Relaxed structures: amorphous SiO2/HfO2 with an oxide layer of 75% Gd and 25% Sc

Each slab has the added oxide between SiO2 below and HfO2 above. Learned potentials melted, quenched and relaxed it. DFT then relaxed only its middle, for up to 12 steps.

A slab (Gd6Hf24O108Sc2Si24), relaxed in r2SCAN:
164
Lattice="10.5 0 0 0 10.5 0 0 0 29" pbc="T T F"
O 1.267 0.123 5.197
O 0.49 7.967 5.302
O 6.557 0.323 5.391
O 2.345 2.781 5.369
O 9.202 10.196 5.438
O 3.813 0.568 5.509
O 9.549 5.747 5.69
Si 2.338 1.19 5.827
O 5.148 8.707 5.798
Si 0.176 9.542 5.769
O 1.743 5.409 5.854
O 7.135 4.186 6.015
O 4.388 4.452 6.082
Si 0.481 6.482 6.087
O 7.004 6.656 6.111
Si 5.132 10.328 6.054
Si 2.765 4.144 6.224
Si 7.849 10.387 6.322
Si 8.097 5.47 6.391
Si 6.256 7.944 6.729
Si 5.749 4.013 6.906
O 7.51 8.94 6.993
O 1.971 1.234 7.41
O 0.181 9.492 7.383
O 5.652 2.505 7.46
O 7.8 0.941 7.584
O 5.297 0.058 7.68
O 0.517 6.892 7.661
O 2.685 3.723 7.795
O 8.501 5.274 7.966
O 5.387 7.601 8.06
Si 6.307 1.23 8.231
O 5.978 4.854 8.296
Si 2.272 2.344 8.54
Si 0.326 8.301 8.452
O 1.874 8.596 8.98
Si 7.329 5.168 9.126
O 0.889 2.653 9.361
O 3.35 1.814 9.585
Si 5.6 7.563 9.698
O 6.331 1.319 9.823
O 9.968 8.118 9.792
O 6.739 6.404 9.999
O 7.952 4.061 10.11
O 4.031 7.503 10.189
Si 2.738 8.493 10.334
O 6.282 8.726 10.627
O 3.141 9.999 10.782
Si 0.602 2.712 10.944
Si 3.119 1.081 11.033
O 9.548 2.285 11.296
Si 6.042 1.403 11.414
O 1.693 7.879 11.445
Si 0.035 8.097 11.359
Si 8.279 3.325 11.505
O 0.707 4.239 11.536
O 1.728 1.736 11.636
O 4.479 1.534 11.792
O 6.894 2.656 11.98
O 10.019 6.675 11.993
O 10.072 9.447 12.034
O 6.601 0.125 12.228
Si 6.196 9.003 12.261
Si 10.277 5.18 12.499
O 8.809 4.421 12.589
O 4.807 8.406 12.757
O 7.295 8.611 13.425
O 3.885 4.864 13.603
Gd 8.925 10.167 13.726
O 2.765 10.433 13.715
Gd 3.708 7.002 13.944
O 0.325 5.104 14.024
O 8.355 1.944 14.227
O 4.226 2.212 14.45
Si 3.823 0.62 14.689
O 10.216 8.467 14.666
Si 4.213 3.845 14.783
O 5.278 10.416 14.884
Gd 9.985 3.008 14.951
O 5.774 3.999 15.29
O 5.414 7.045 15.301
Gd 1.399 9.664 15.31
Gd 6.461 1.799 15.469
Sc 6.523 8.783 15.474
O 10.345 0.743 15.574
Sc 6.868 5.682 15.642
Gd 10.312 6.589 15.624
O 2.366 7.59 15.731
O 8.627 4.486 15.85
O 7.773 10.415 15.817
O 3.235 4.104 16.048
O 8.106 7.308 15.973
O 3.057 0.505 16.127
Hf 9.08 0.67 17.14
O 10.059 2.686 17.304
O 5.043 1.546 17.43
O 7.562 2.217 17.555
O 1.605 5.808 17.64
O 6.681 8.852 17.587
O 6.974 5.609 17.686
Hf 2.796 7.6 17.734
O 9.45 9.205 17.675
O 1.619 9.36 17.66
O 9.53 5.951 17.776
Hf 8.564 4.049 17.912
O 2.266 2.363 18.023
Hf 3.05 4.277 17.995
Hf 8.239 7.606 18.045
Hf 3.288 0.535 18.126
O 4.111 9.046 18.243
O 4.146 6.165 18.32
O 9.953 0.718 19.049
O 4.721 3.795 19.033
Hf 6.003 2.089 19.09
Hf 0.639 2.365 19.202
Hf 5.79 5.529 19.272
Hf 0.399 5.884 19.309
Hf 0.364 9.355 19.251
Hf 5.814 9.425 19.283
O 9.892 4.04 19.446
O 7.183 3.955 19.636
O 1.826 7.552 19.613
O 9.732 7.616 19.59
O 7.155 0.427 19.654
O 1.853 0.475 19.727
O 4.633 0.613 19.657
O 1.877 4.195 19.721
O 6.849 7.463 19.689
O 0.702 2.266 21.347
O 5.946 5.766 21.337
O 5.949 9.261 21.346
O 5.949 2.272 21.352
O 0.694 5.77 21.351
O 0.696 9.26 21.353
O 3.227 2.264 21.546
O 8.475 2.268 21.54
O 3.22 5.766 21.539
O 8.473 5.768 21.55
O 3.224 9.264 21.54
O 8.474 9.269 21.553
Hf 2.111 0.514 21.832
Hf 7.362 0.518 21.836
Hf 2.11 4.015 21.83
Hf 7.359 4.019 21.831
Hf 2.106 7.515 21.834
Hf 7.361 7.517 21.831
Hf 4.695 2.265 22.935
Hf 9.946 2.268 22.929
Hf 4.697 5.765 22.922
Hf 9.944 5.767 22.938
Hf 4.695 9.262 22.928
Hf 9.947 9.266 22.94
O 0.74 0.517 23.302
O 5.988 0.515 23.303
O 0.739 4.019 23.302
O 5.989 4.022 23.303
O 0.738 7.518 23.312
O 5.988 7.512 23.299
O 3.548 0.513 23.359
O 8.8 0.524 23.364
O 3.548 4.017 23.356
O 8.797 4.016 23.36
O 3.548 7.515 23.355
O 8.796 7.518 23.365

A slab (Gd6Hf24O108Sc2Si24), relaxed in r2SCAN:
164
Lattice="10.5 0 0 0 10.5 0 0 0 30" pbc="T T F"
O 7.506 3.908 5.492
O 5.923 6.235 5.682
O 10.264 2.8 5.77
Si 8.931 3.667 6.278
O 4.933 3.802 6.325
Si 6.281 4.722 6.253
O 3.517 6.931 6.311
O 5.306 8.948 6.324
O 1.143 0.468 6.4
O 2.437 2.69 6.406
Si 5.055 7.336 6.548
O 4.754 1.205 6.618
O 9.44 5.187 6.588
Si 0.943 2.064 6.685
O 1.452 8.335 6.806
Si 3.985 2.627 6.955
O 1.377 5.684 7.131
Si 2.263 7.018 7.314
Si 4.836 10.209 7.282
Si 1.723 9.815 7.385
O 8.547 2.899 7.661
O 6.855 5.044 7.743
O 3.308 9.922 7.71
Si 10.419 5.594 7.809
O 5.298 7.05 8.135
O 0.447 2.175 8.255
O 3.798 2.827 8.559
O 10.167 6.987 8.586
O 5.816 10.239 8.588
Si 6.586 6.3 8.727
Si 9.658 3 8.84
O 7.691 7.498 8.792
O 1.031 9.946 8.806
O 2.628 7.058 8.895
O 10.247 4.505 8.992
Si 7.138 9.138 9.249
O 8.579 10.001 9.253
Si 10.193 9.875 9.84
Si 3.987 2.493 10.111
O 6.12 5.653 10.133
Si 10.283 6.929 10.277
O 9.051 2.97 10.353
Si 2.664 7.465 10.444
O 3.767 0.935 10.456
O 5.494 3.019 10.46
O 10.029 8.478 10.631
O 6.408 8.691 10.626
O 2.554 9.072 10.612
O 9.178 5.839 10.786
O 1.295 6.68 10.914
O 0.066 0.481 11.005
O 2.945 3.372 11.008
Si 5.899 4.42 11.157
O 4.115 7.211 11.158
Si 8.948 4.295 11.353
Si 3.326 10.226 11.426
Si 5.324 8.19 11.748
O 7.359 4.335 11.847
O 4.6 9.598 12.211
O 4.801 4.697 12.335
Si 0.66 0.519 12.547
Si 3.348 3.826 12.525
O 2.296 0.157 12.586
O 9.66 4.264 12.746
O 6.021 7.607 13.067
O 9.335 7.352 13.256
O 0.793 1.863 13.392
O 3.898 2.562 13.418
O 2.359 4.644 13.443
O 0.001 9.842 13.417
O 7.931 9.594 13.634
Gd 7.778 5.951 13.688
Si 9.34 8.801 13.909
Gd 0.468 3.789 14.417
O 6.692 4.02 14.672
Sc 4.812 3.72 14.836
Hf 6.419 9.099 14.776
Gd 2.834 0.97 14.956
O 9.365 2.272 15.314
O 9.178 5.181 15.363
O 7.087 7.433 15.464
O 9.584 8.682 15.542
O 4.699 10.004 15.653
O 4.467 2.211 16.148
O 1.918 2.952 16.08
Hf 8.132 3.538 16.054
O 7.272 10.472 16.072
O 1.586 10.329 16.197
Gd 9.917 0.318 16.284
O 4.336 4.916 16.491
Gd 8.786 6.961 16.839
Hf 5.839 0.936 16.968
O 7.025 5.346 17.123
Si 5.447 5.649 17.446
O 6.873 2.601 17.533
Hf 2.998 3.596 17.555
O 9.247 3.708 17.689
O 5.057 7.138 17.837
Gd 3.465 8.908 17.797
O 5.265 10.293 18.444
O 9.727 0.289 18.455
O 1.722 4.814 18.54
O 1.755 7.681 18.598
O 9.162 8.205 18.643
O 3.268 2.319 18.945
O 5.393 4.84 18.898
O 2.122 10.247 18.911
Hf 7.465 4.207 19.001
O 8.952 5.692 18.968
Hf 0.379 9.228 19.216
Hf 10.451 4.029 19.256
O 0.617 2.374 19.943
O 4.235 8.199 20.034
O 8.585 3.082 20.076
Hf 2.239 1.186 20.239
Sc 9.152 1.171 20.292
Hf 1.846 6.509 20.252
Hf 5.342 6.544 20.274
O 6.867 8.002 20.292
Hf 5.613 9.74 20.331
Hf 8.735 7.128 20.352
O 7.184 5.473 20.706
O 0.203 7.811 20.656
O 0.348 0.001 20.821
O 7.352 0.147 20.758
O 0.355 5.268 20.79
O 3.619 5.618 20.769
O 3.908 0.201 20.886
O 2.031 1.39 22.437
O 5.532 1.394 22.437
O 9.033 1.389 22.439
O 2.03 6.637 22.421
O 5.528 6.641 22.421
O 9.034 6.638 22.425
O 2.031 4.108 22.622
O 5.533 4.112 22.624
O 9.035 4.108 22.62
O 2.031 9.363 22.629
O 5.533 9.366 22.632
O 9.031 9.362 22.628
Hf 0.284 5.224 22.903
Hf 3.781 5.224 22.903
Hf 7.285 5.224 22.901
Hf 0.281 10.476 22.92
Hf 3.781 10.476 22.919
Hf 7.283 10.478 22.922
Hf 2.032 2.639 24.02
Hf 5.533 2.642 24.019
Hf 9.034 2.642 24.019
Hf 2.03 7.883 24.011
Hf 5.531 7.884 24.011
Hf 9.031 7.886 24.012
O 0.285 1.343 24.396
O 3.783 1.342 24.395
O 7.283 1.344 24.396
O 0.282 3.786 24.438
O 3.781 3.785 24.436
O 7.285 3.787 24.434
O 0.285 6.588 24.38
O 3.78 6.587 24.378
O 7.28 6.589 24.374
O 0.279 9.03 24.442
O 3.78 9.028 24.44
O 7.282 9.03 24.444

A slab (Gd6Hf24O108Sc2Si24), relaxed in r2SCAN:
164
Lattice="10.5 0 0 0 10.5 0 0 0 29" pbc="T T F"
O 0.204 5.249 5.308
O 2.096 7.242 5.442
O 9.776 2.42 5.563
O 7.37 8.236 5.647
O 7.091 1.838 5.709
O 10 7.893 5.664
O 4.869 7.239 5.777
O 8.949 10.359 5.772
Si 0.604 6.722 5.929
Si 10.411 3.842 6.145
Si 8.625 1.405 6.195
Si 8.78 8.806 6.245
O 4.255 3.054 6.313
Si 3.409 7.758 6.286
O 3.461 9.398 6.311
Si 6.324 7.329 6.499
Si 5.748 2.313 6.596
O 1.421 3.504 6.728
O 7.015 5.874 6.688
O 5.224 0.851 7.117
O 9.135 4.276 7.058
Si 2.862 2.906 7.235
Si 3.783 0.12 7.342
O 2.651 1.291 7.304
O 6.499 3.457 7.468
Si 7.624 4.631 7.512
O 0.657 6.54 7.546
O 8.755 1.414 7.838
O 3.221 7.095 7.764
O 8.639 8.682 7.894
O 6.136 8.044 7.963
Si 1.826 6.92 8.588
O 3.176 3.6 8.693
O 3.758 9.966 8.803
Si 7.291 8.768 8.853
O 7.843 4.937 9.076
O 7.026 10.352 9.101
O 1.525 8.42 9.152
Si 7.99 1.194 9.26
O 1.784 5.661 9.639
O 7.103 2.489 9.768
Si 2.495 9.586 9.762
Si 2.527 4.244 10.032
O 1.744 0.479 10.088
Si 7.31 4.035 10.302
O 7.523 8.021 10.302
O 9.037 0.958 10.44
O 5.918 4.847 10.567
O 1.66 3.055 10.779
O 3.486 4.743 11.214
O 2.869 8.889 11.172
Si 2.113 1.521 11.303
O 3.727 1.437 11.605
O 8.233 4.081 11.62
Si 4.871 5.46 11.595
O 9.727 7.02 11.66
Si 8.323 7.857 11.736
O 4.674 7.058 11.761
Sc 8.249 0.693 12.174
O 8.851 9.317 12.23
Si 3.977 8.445 12.299
O 5.038 9.676 12.35
O 6.338 1.463 12.483
O 1.275 1.02 12.581
Gd 10.248 5.042 12.597
Si 4.839 0.797 12.677
O 5.34 4.818 13.014
O 7.438 7.23 13.002
Gd 0.567 8.605 12.999
O 9.088 2.08 13.402
O 1.216 6.437 13.588
O 3.033 8.306 13.588
Gd 7.264 3.397 13.689
O 1.087 3.577 13.822
O 4.295 0.981 14.164
O 8.689 5.242 14.157
Hf 0.279 1.583 14.275
Si 8.21 6.801 14.444
O 9.545 7.733 14.452
O 10.364 10.194 14.453
Si 4.855 4.995 14.573
O 3.74 3.786 14.732
Si 2.131 3.719 15.041
O 4.267 6.39 14.977
Hf 2.365 6.973 15.101
O 6.23 4.609 15.261
O 6.752 1.928 15.436
O 2.008 2.234 15.748
O 1.45 8.588 15.696
O 7.536 7.099 15.903
O 1.825 5.021 15.962
Sc 9.849 8.94 16.005
Gd 4.601 1.727 16.125
O 9.963 1.899 16.139
O 8.153 9.994 16.696
Hf 8.125 1.595 16.763
Gd 6.729 5.269 17.345
O 5.149 3.606 17.437
O 8.063 3.496 17.467
O 2.78 6.867 17.546
O 10.426 7.378 17.502
O 5.528 10.462 17.458
O 0.189 10.457 17.633
Hf 1.178 1.849 17.695
O 5.59 7.257 17.691
Hf 6.738 8.881 17.724
O 0.204 3.706 17.825
Gd 1.774 8.883 17.916
O 2.883 0.605 17.96
Hf 1.713 5.144 18.119
O 2.596 3.267 18.28
O 8.386 1.516 18.87
O 8.384 5.494 19.013
O 8.349 8.743 19.001
Hf 9.225 3.628 19.084
Hf 4.431 0.021 19.206
Hf 4.379 3.681 19.221
Hf 4.258 7.02 19.175
Hf 9.568 7.085 19.231
Hf 9.555 10.448 19.287
O 3.331 8.795 19.418
O 3.127 5.359 19.518
O 0.38 1.716 19.621
O 5.628 5.313 19.61
O 5.822 8.998 19.624
O 5.226 1.845 19.691
O 0.417 5.501 19.66
O 0.364 8.817 19.748
O 4.463 0.097 21.321
O 9.715 0.098 21.32
O 4.463 3.597 21.323
O 9.714 3.596 21.318
O 4.464 7.096 21.319
O 9.713 7.102 21.319
O 1.742 0.101 21.515
O 6.992 0.094 21.52
O 1.742 3.6 21.516
O 6.99 3.593 21.516
O 1.741 7.102 21.512
O 6.991 7.098 21.518
Hf 0.628 1.85 21.803
Hf 5.877 1.844 21.806
Hf 5.878 5.345 21.805
Hf 0.628 5.351 21.8
Hf 5.877 8.846 21.806
Hf 0.625 8.851 21.801
Hf 3.211 0.098 22.906
Hf 8.465 0.096 22.908
Hf 3.214 3.599 22.908
Hf 8.464 3.595 22.903
Hf 3.211 7.099 22.903
Hf 8.464 7.098 22.906
O 4.508 1.846 23.28
O 7.317 1.847 23.333
O 9.759 1.849 23.276
O 2.066 1.85 23.332
O 7.319 5.345 23.328
O 2.068 5.351 23.327
O 4.51 5.35 23.279
O 9.76 5.351 23.273
O 4.502 8.846 23.273
O 7.313 8.847 23.339
O 2.061 8.85 23.331
O 9.755 8.851 23.275

A slab (Gd6Hf24O108Sc2Si24), relaxed in r2SCAN:
164
Lattice="10.5 0 0 0 10.5 0 0 0 29" pbc="T T F"
O 7.592 0.254 5.216
O 5.003 0.852 5.206
O 8.409 8.034 5.221
O 10.147 10.115 5.442
O 2.281 0.068 5.492
O 7.334 5.437 5.593
O 4.732 4.597 5.656
Si 8.635 9.6 5.743
O 6.743 2.852 5.761
Si 6.46 1.243 5.876
O 2.041 4.934 5.929
Si 3.574 0.929 6.004
O 3.147 2.494 5.959
O 9.927 5.965 6.026
Si 8.407 6.592 6.051
Si 6.264 4.363 6.211
Si 3.355 4.049 6.344
Si 0.918 10.482 6.39
Si 0.693 5.272 6.797
O 0.814 1.424 7.113
O 8.428 9.501 7.352
O 3.861 0.274 7.48
O 6.341 0.931 7.468
O 0.218 3.897 7.462
O 7.872 6.981 7.544
O 0.94 9.397 7.594
O 5.873 8.886 7.659
O 6.105 4.55 7.843
O 3.555 4.084 7.97
O 1.153 6.205 8.025
Si 7.405 8.448 8.048
Si 5.293 10.36 8.121
Si 0.314 2.493 8.203
O 9.287 2.164 8.596
Si 4.897 4.13 8.883
Si 0.955 9.484 9.217
O 1.368 2.558 9.469
Si 1.182 6.617 9.576
O 7.552 8.628 9.634
O 2.474 9.887 9.552
O 5.037 10.347 9.739
O 5.07 2.833 9.795
O 0.496 8.058 9.751
O 4.823 5.342 9.899
O 2.746 6.854 10.058
O 0.068 10.486 10.146
Sc 8.399 2.218 10.325
O 0.213 5.645 10.405
Si 3.621 10.301 10.561
Si 4.216 6.568 10.682
O 5.475 7.57 10.807
O 3.405 1.488 10.921
Si 1.989 2.414 10.927
O 8.821 3.947 10.919
O 8.05 6.433 10.891
Si 7.131 7.762 10.953
O 6.676 1.774 11.236
Si 9.301 5.434 11.254
Si 5.138 2.264 11.421
O 2.326 3.84 11.631
Si 10.488 0.331 11.76
O 9.008 0.953 11.901
O 3.533 9.477 11.908
O 1.059 1.59 11.96
O 3.891 6.066 12.224
O 4.784 3.608 12.291
O 7.36 8.62 12.277
Si 3.487 4.491 12.613
Gd 7.072 0.155 12.822
O 4.996 1.182 12.798
O 9.723 5.58 12.788
O 0.338 9.755 12.889
Gd 3.576 10.47 13.832
O 2.919 4.756 14.08
Gd 0.467 4.779 14.248
O 6.194 5.543 14.431
Gd 4.546 6.853 14.413
O 5.191 9.166 14.52
Gd 9.879 9.038 14.717
O 0.95 6.878 14.765
O 7.988 10.246 14.79
O 2.473 0.946 15.544
O 8.27 7.638 15.474
O 9.127 4.777 15.621
O 0.755 3.079 15.846
Hf 7.461 5.848 15.833
Sc 6.813 9.037 15.814
O 10.389 0.491 16.052
Si 1.159 1.558 16.192
Si 1.517 7.152 16.235
O 3.109 7.464 16.202
O 5.785 7.257 16.38
O 0.551 8.393 16.737
O 1.167 6.005 17.384
Gd 9.952 4.08 17.537
O 6.571 5.011 17.583
O 5.888 9.627 17.675
Hf 4.556 7.717 17.842
O 8.499 9.291 17.814
O 0.987 1.648 17.937
O 8.707 2.246 17.918
Hf 9.656 0.494 17.971
O 5.979 2.221 17.97
O 3.54 2.424 18.011
O 8.853 6.104 17.986
O 3.406 9.452 18.002
O 3.857 5.75 18.078
Hf 4.917 3.999 18.308
Hf 9.912 7.761 18.343
Hf 4.659 0.646 18.371
O 0.311 9.775 19.045
O 1.002 4.133 19.246
O 6.143 7.484 19.211
Hf 2.197 5.784 19.313
Hf 2.143 2.501 19.424
Hf 7.388 5.752 19.395
Hf 7.15 9.301 19.426
Hf 7.373 2.359 19.454
Hf 2.116 9.193 19.514
O 0.946 7.404 19.564
O 5.954 0.48 19.845
O 3.413 7.578 19.844
O 3.132 0.605 19.894
O 8.537 0.563 19.851
O 3.427 4.07 19.928
O 6.089 4.091 19.861
O 8.605 4.074 19.861
O 8.578 7.695 19.953
O 2.188 2.329 21.543
O 2.185 5.833 21.547
O 2.184 9.324 21.543
O 7.437 2.332 21.554
O 7.433 5.835 21.56
O 7.431 9.328 21.556
O 4.717 2.328 21.744
O 9.964 2.33 21.748
O 4.715 5.829 21.741
O 9.962 5.83 21.748
O 4.713 9.326 21.749
O 9.96 9.326 21.752
Hf 3.603 0.577 22.026
Hf 8.852 0.578 22.038
Hf 3.601 4.078 22.026
Hf 8.849 4.079 22.041
Hf 3.598 7.576 22.029
Hf 8.846 7.578 22.042
Hf 0.942 2.326 23.131
Hf 6.187 2.327 23.138
Hf 0.936 5.827 23.134
Hf 6.181 5.827 23.141
Hf 0.94 9.324 23.133
Hf 6.185 9.326 23.141
O 2.235 0.575 23.497
O 7.482 0.58 23.509
O 2.235 4.074 23.5
O 7.481 4.075 23.515
O 2.235 7.58 23.507
O 7.481 7.582 23.52
O 5.04 0.579 23.56
O 10.295 0.578 23.56
O 5.038 4.08 23.557
O 10.294 4.08 23.562
O 5.038 7.574 23.56
O 10.293 7.575 23.564

A slab (Gd6Hf24O108Sc2Si24), relaxed in r2SCAN:
164
Lattice="10.5 0 0 0 10.5 0 0 0 29" pbc="T T F"
O 1.678 7.81 5.062
O 2.26 10.498 5.295
O 1.025 2.388 5.505
O 9.948 6.637 5.527
O 1.518 5.007 5.56
O 4.038 8.484 5.714
O 7.526 5.428 5.833
Si 1.042 6.544 5.843
Si 2.509 8.99 5.82
Si 2.102 1.363 6.17
O 3.497 2.172 6.16
O 5.747 3.474 6.235
O 5.216 6.1 6.195
O 5.687 0.768 6.32
Si 0.705 3.779 6.279
O 9.637 4.157 6.253
Si 9.001 5.64 6.381
Si 6.244 4.941 6.681
Si 4.938 7.596 6.722
Si 4.978 2.168 6.774
O 6.199 8.6 6.995
O 1.365 6.654 7.442
O 2.074 9.091 7.373
Si 6.011 10.142 7.461
O 1.629 1.094 7.718
O 0.963 3.523 7.882
O 8.922 6.267 7.873
O 7.383 0.137 8.129
O 4.189 7.248 8.091
O 9.574 1.588 8.178
O 6.573 4.87 8.287
O 4.911 2.234 8.417
Si 1.471 7.997 8.368
Si 0.591 2.062 8.522
O 4.709 10.22 8.487
O 10.448 8.305 8.795
Si 8.236 1.189 8.997
O 7.444 2.548 9.163
Si 9.445 7.087 9.161
Si 4.502 1.022 9.488
Si 7.061 4.035 9.565
Si 3.762 6.961 9.619
O 2.332 7.715 9.703
O 0.823 2.195 10.094
O 10.312 6.114 10.139
O 8.226 7.707 10.076
O 3.046 0.908 10.214
O 3.586 5.431 10.241
O 8.653 0.536 10.443
O 8.259 4.665 10.402
O 5.764 4.046 10.457
O 4.906 7.662 10.513
O 5.493 1.21 10.771
Si 1.672 1.19 11.041
O 0.687 10.364 11.141
Si 4.562 4.627 11.299
Si 9.492 5.271 11.261
Si 9.622 0.028 11.627
Si 8.215 7.787 11.71
O 4.208 3.233 12.132
O 10.317 4.223 12.084
Si 5.226 7.409 12.075
Si 5.449 2.014 12.204
O 9.16 9.039 12.198
O 5.106 5.782 12.326
O 8.825 6.395 12.29
O 6.73 7.97 12.331
O 1.78 1.807 12.518
O 6.778 2.797 12.634
O 4.127 8.227 12.899
O 9.658 0.89 13.006
O 5.036 0.961 13.396
Gd 10.34 2.993 13.774
Sc 6.807 4.076 14.158
Gd 3.072 1.431 14.255
Si 3.445 8.297 14.382
O 2.407 9.568 14.43
Gd 0.042 9.934 14.595
O 2.75 6.864 14.686
O 8.6 3.693 14.926
O 6.031 5.802 14.867
O 3.533 3.619 15.222
O 0.946 1.469 15.301
O 0.673 4.844 15.331
O 4.747 8.46 15.383
O 6.178 2.72 15.543
O 8.396 10.07 15.485
Gd 5.982 10.476 15.605
Hf 2.571 5.302 15.847
O 10.246 8.05 15.951
O 4.129 1.148 16.265
Hf 5.854 6.864 16.396
Hf 10.092 6.059 16.601
O 8.077 6.708 16.565
Hf 4.623 2.948 16.808
Gd 7.973 2.879 16.918
Hf 8.525 8.707 16.885
O 6.56 8.732 17.049
Sc 1.115 2.133 17.173
O 4.083 6.074 17.164
O 1.512 6.216 17.401
O 9.688 1.433 17.522
O 6.536 1.039 17.565
O 2.595 3.619 17.603
O 9.635 4.302 17.623
O 6.228 4.493 17.569
O 2.203 0.945 18.409
O 3.748 8.354 18.635
O 9.432 9.437 18.579
Hf 2.931 6.58 18.818
O 9.728 6.666 18.776
O 4.861 2.756 19.104
Hf 9.683 0.986 19.411
Hf 6.192 1.166 19.434
O 7.543 2.784 19.375
O 0.287 2.72 19.54
Hf 6.181 4.387 19.517
Hf 2.735 9.806 19.476
Hf 9.792 4.63 19.558
O 1.541 8.011 19.608
Gd 2.594 3.046 19.73
Hf 10.165 8.2 19.895
O 4.328 5.381 19.988
O 4.422 0.25 20.123
O 1.124 5.254 20.119
O 7.908 0.329 20.162
O 7.903 5.309 20.154
O 0.737 10.409 20.193
O 2.676 9.284 21.742
O 6.173 9.286 21.743
O 9.676 9.289 21.741
O 2.674 4.034 21.753
O 6.176 4.034 21.755
O 9.676 4.035 21.756
O 2.675 1.31 21.937
O 6.175 1.31 21.94
O 9.675 1.315 21.938
O 2.676 6.557 21.948
O 6.176 6.558 21.946
O 9.676 6.561 21.936
Hf 0.924 0.195 22.224
Hf 4.424 0.194 22.223
Hf 7.925 0.197 22.223
Hf 0.925 5.443 22.237
Hf 4.425 5.444 22.238
Hf 7.926 5.443 22.238
Hf 2.675 2.776 23.332
Hf 6.175 2.776 23.335
Hf 9.676 2.776 23.336
Hf 2.676 8.032 23.329
Hf 6.176 8.033 23.329
Hf 9.676 8.031 23.323
O 0.926 4.069 23.709
O 4.424 4.069 23.707
O 7.924 4.069 23.711
O 0.924 9.322 23.695
O 4.423 9.323 23.696
O 7.922 9.322 23.692
O 0.925 1.627 23.755
O 4.424 1.627 23.753
O 7.925 1.627 23.757
O 0.921 6.882 23.758
O 4.426 6.882 23.761
O 7.929 6.883 23.758

A slab (Gd6Hf24O108Sc2Si24), relaxed in r2SCAN:
164
Lattice="10.5 0 0 0 10.5 0 0 0 29" pbc="T T F"
O 0.426 2.668 5.095
O 3.056 2.138 5.217
O 5.72 2.302 5.16
O 8.345 2.953 5.247
O 6.562 4.777 5.726
Si 6.883 3.196 5.855
Si 4.426 1.811 6.008
Si 9.728 3.36 5.955
O 4.343 6.039 6.05
Si 1.737 2.535 6.051
O 10.031 4.957 6.081
O 3.531 8.483 6.128
O 1.696 6.511 6.229
O 4.562 0.267 6.384
Si 3.181 6.99 6.63
O 1.871 3.975 6.819
Si 5.746 5.693 6.775
Si 0.891 5.282 6.921
O 1.403 1.349 7.127
O 6.633 6.939 7.262
Si 4.098 9.515 7.251
O 4.299 2.592 7.431
O 6.863 2.815 7.45
O 9.836 2.84 7.51
O 9.449 0.381 7.985
Si 0.095 1.511 8.082
O 5.412 4.876 8.136
O 5.341 8.984 8.14
Si 5.512 3.273 8.25
O 3.284 7.019 8.265
O 7.892 8.933 8.312
O 2.936 9.624 8.403
O 0.522 5.616 8.459
Si 6.588 8.017 8.467
Si 8.467 10.219 9.092
Si 2.858 8.182 9.315
O 0.728 2.035 9.541
O 7.28 0.694 9.606
O 5.75 2.833 9.776
O 6.256 7.216 9.861
O 1.473 7.581 9.908
Si 0.641 6.142 9.956
O 9.349 9.816 10.378
O 1.185 4.698 10.492
Si 6.778 1.889 10.591
O 3.912 8.082 10.555
Si 1.236 3.104 10.707
O 4.293 5.39 10.818
O 9.918 6.521 10.902
Si 4.994 6.875 10.86
O 8.109 2.669 11.16
O 2.815 3.045 11.2
O 5.954 1.373 11.85
O 0.189 2.757 11.924
Si 3.517 4.388 11.893
Si 9.626 9.802 11.959
Si 9.199 2.322 12.317
O 0.607 9.303 12.296
O 5.496 6.993 12.409
O 9.1 0.712 12.624
O 2.422 5.218 12.739
Sc 10.129 7.163 12.725
O 8.732 8.687 12.778
O 5.842 9.503 12.789
O 4.619 3.895 13.027
Si 5.392 0.566 13.121
O 3.851 0.678 13.405
Si 5.234 8.162 13.491
O 8.814 3.044 13.761
O 9.239 5.75 13.775
Gd 2.102 9.988 13.847
O 3.698 8.257 13.988
O 6.809 4.76 14.176
O 6.379 0.849 14.406
Si 5.213 4.465 14.421
Si 8.41 4.576 14.393
O 0.914 7.25 14.359
O 0.915 1.076 14.499
Sc 2.175 5.579 14.615
Gd 7.783 9.536 14.593
O 6.066 8.087 14.917
O 4.306 5.684 15.032
O 5.253 3.456 15.699
Gd 0.063 2.337 15.804
O 1.433 4.161 15.82
Gd 7.098 2.265 15.929
O 8.708 4.176 15.956
O 8.681 0.717 16.116
O 9.227 8.675 16.065
Gd 4.058 7.713 16.16
Hf 0.514 7.774 16.229
O 1.954 9.232 16.163
O 2.204 6.513 16.584
O 10.331 6.253 17.615
O 0.363 0.91 17.668
O 6.45 1.16 17.727
Gd 5.337 4.595 17.707
Hf 1.671 4.831 17.75
Hf 9.046 10.081 17.723
O 7.291 3.488 17.94
O 3.658 0.893 18.017
O 0.023 3.602 18.008
O 3.313 3.715 17.976
O 7.133 9.136 18.023
O 7.141 6.12 18.064
O 0.244 8.858 18.086
O 3.719 8.937 18.06
Hf 8.779 4.87 18.231
O 4.47 6.499 18.166
Hf 1.967 10.172 18.188
Hf 5.338 10.234 18.535
O 8.805 1.032 19.231
O 1.858 6.296 19.327
Hf 7.302 7.608 19.401
Hf 0.099 2.169 19.46
Hf 7.077 2.178 19.474
Hf 3.483 2.334 19.479
Hf 0.1 7.38 19.498
Hf 3.502 7.508 19.511
O 1.808 1.031 19.718
O 5.328 3.515 19.823
O 8.956 6.241 19.764
O 8.836 3.525 19.944
O 5.425 8.541 19.935
O 1.914 8.828 19.911
O 8.93 8.766 19.866
O 5.415 0.922 20.039
O 1.776 3.523 19.956
O 7.128 2.35 21.58
O 0.118 2.352 21.58
O 3.621 2.352 21.576
O 0.118 7.603 21.569
O 3.619 7.604 21.57
O 7.123 7.599 21.572
O 0.116 4.877 21.771
O 3.618 4.877 21.773
O 7.121 4.876 21.772
O 0.118 10.13 21.763
O 3.622 10.13 21.765
O 7.121 10.127 21.761
Hf 1.868 9.016 22.05
Hf 8.869 9.01 22.049
Hf 1.866 3.763 22.062
Hf 5.369 3.764 22.063
Hf 8.868 3.759 22.066
Hf 5.37 9.013 22.053
Hf 0.118 1.095 23.159
Hf 3.621 1.099 23.158
Hf 7.122 1.092 23.159
Hf 7.119 6.349 23.158
Hf 0.117 6.351 23.155
Hf 3.616 6.352 23.156
O 1.871 2.39 23.533
O 5.368 2.39 23.533
O 8.87 2.387 23.541
O 1.865 7.643 23.522
O 5.365 7.645 23.528
O 8.869 7.642 23.527
O 1.866 5.202 23.586
O 5.368 5.204 23.585
O 8.867 5.2 23.589
O 1.869 10.449 23.578
O 5.373 10.448 23.581
O 8.867 10.444 23.579
